Relaxed structures: SrGaAlSe4

In SrGaAlSe4, every Ga atom was replaced by Sc, Fe, In or Tl. Each began in the structure of SrGaAlSe4, and the atoms and the lattice relaxed within its symmetry.

SrGaAlSe4 (P4/nbm), relaxed in PBEsol (Quantum ESPRESSO):
{"group": "P4/nbm", "origin": 2, "cell": {"a": 7.665, "c": 6.181}, "sites": [["Al", "2c", 0.25, 0.75, 0], ["Ga", "2d", 0.25, 0.75, 0.5], ["Se", "8m", 0.0785, 0.5785, 0.2464], ["Sr", "2a", 0.25, 0.25, 0]]}

SrGaAlSe4 (P4/nbm), relaxed in SG4 (VASP):
{"group": "P4/nbm", "origin": 2, "cell": {"a": 7.655, "c": 6.17}, "sites": [["Al", "2c", 0.25, 0.75, 0], ["Ga", "2d", 0.25, 0.75, 0.5], ["Se", "8m", 0.0781, 0.5781, 0.2466], ["Sr", "2a", 0.25, 0.25, 0]]}

SrScAlSe4 (P4/nbm), relaxed in PBEsol (Quantum ESPRESSO):
{"group": "P4/nbm", "origin": 2, "cell": {"a": 7.678, "c": 6.512}, "sites": [["Al", "2c", 0.25, 0.75, 0], ["Sc", "2d", 0.25, 0.75, 0.5], ["Se", "8m", 0.0767, 0.5767, 0.2332], ["Sr", "2a", 0.25, 0.25, 0]]}

SrScAlSe4 (P4/nbm), relaxed in r2SCAN (VASP):
{"group": "P4/nbm", "origin": 2, "cell": {"a": 7.833, "c": 6.581}, "sites": [["Al", "2c", 0.25, 0.75, 0], ["Sc", "2d", 0.25, 0.75, 0.5], ["Se", "8m", 0.0811, 0.5811, 0.2307], ["Sr", "2a", 0.25, 0.25, 0]]}

SrFeAlSe4 (P4/nbm), spin-polarized, relaxed in r2SCAN (VASP):
{"group": "P4/nbm", "origin": 2, "cell": {"a": 7.826, "c": 6.197}, "sites": [["Al", "2c", 0.25, 0.75, 0], ["Fe", "2d", 0.25, 0.75, 0.5], ["Se", "8m", 0.0836, 0.5836, 0.2472], ["Sr", "2a", 0.25, 0.25, 0]]}

SrInAlSe4 (P4/nbm), relaxed in PBEsol (Quantum ESPRESSO):
{"group": "P4/nbm", "origin": 2, "cell": {"a": 7.717, "c": 6.522}, "sites": [["Al", "2c", 0.25, 0.75, 0], ["In", "2d", 0.25, 0.75, 0.5], ["Se", "8m", 0.0755, 0.5755, 0.2281], ["Sr", "2a", 0.25, 0.25, 0]]}

SrTlAlSe4 (P4/nbm), relaxed in PBEsol (Quantum ESPRESSO):
{"group": "P4/nbm", "origin": 2, "cell": {"a": 7.743, "c": 6.656}, "sites": [["Al", "2c", 0.25, 0.75, 0], ["Se", "8m", 0.0737, 0.5737, 0.2178], ["Sr", "2a", 0.25, 0.25, 0], ["Tl", "2d", 0.25, 0.75, 0.5]]}

SrTlAlSe4 (P4/nbm), relaxed in r2SCAN (VASP):
{"group": "P4/nbm", "origin": 2, "cell": {"a": 7.872, "c": 6.721}, "sites": [["Al", "2c", 0.25, 0.75, 0], ["Se", "8m", 0.0782, 0.5782, 0.2182], ["Sr", "2a", 0.25, 0.25, 0], ["Tl", "2d", 0.25, 0.75, 0.5]]}

SrTlAlSe4 (P4/nbm), relaxed in SG4 (VASP):
{"group": "P4/nbm", "origin": 2, "cell": {"a": 7.734, "c": 6.648}, "sites": [["Al", "2c", 0.25, 0.75, 0], ["Se", "8m", 0.0734, 0.5734, 0.218], ["Sr", "2a", 0.25, 0.25, 0], ["Tl", "2d", 0.25, 0.75, 0.5]]}

SrInAlSe4 (P4/nbm), held on the lattice of SrGaAlSe4, relaxed in HSE06 (VASP):
{"group": "P4/nbm", "origin": 2, "cell": {"a": 7.806, "c": 6.23}, "sites": [["Al", "2c", 0.25, 0.75, 0], ["In", "2d", 0.25, 0.75, 0.5], ["Se", "8m", 0.0758, 0.5758, 0.2296], ["Sr", "2a", 0.25, 0.25, 0]]}

SrInAlSe4 (P4/nbm), held on the lattice of SrGaAlSe4, relaxed in PBEsol (Quantum ESPRESSO):
{"group": "P4/nbm", "origin": 2, "cell": {"a": 7.665, "c": 6.181}, "sites": [["Al", "2c", 0.25, 0.75, 0], ["In", "2d", 0.25, 0.75, 0.5], ["Se", "8m", 0.0708, 0.5708, 0.231], ["Sr", "2a", 0.25, 0.25, 0]]}

SrInAlSe4 (P4/nbm), held on the lattice of SrGaAlSe4, relaxed in r2SCAN (VASP):
{"group": "P4/nbm", "origin": 2, "cell": {"a": 7.809, "c": 6.225}, "sites": [["Al", "2c", 0.25, 0.75, 0], ["In", "2d", 0.25, 0.75, 0.5], ["Se", "8m", 0.0755, 0.5755, 0.23], ["Sr", "2a", 0.25, 0.25, 0]]}
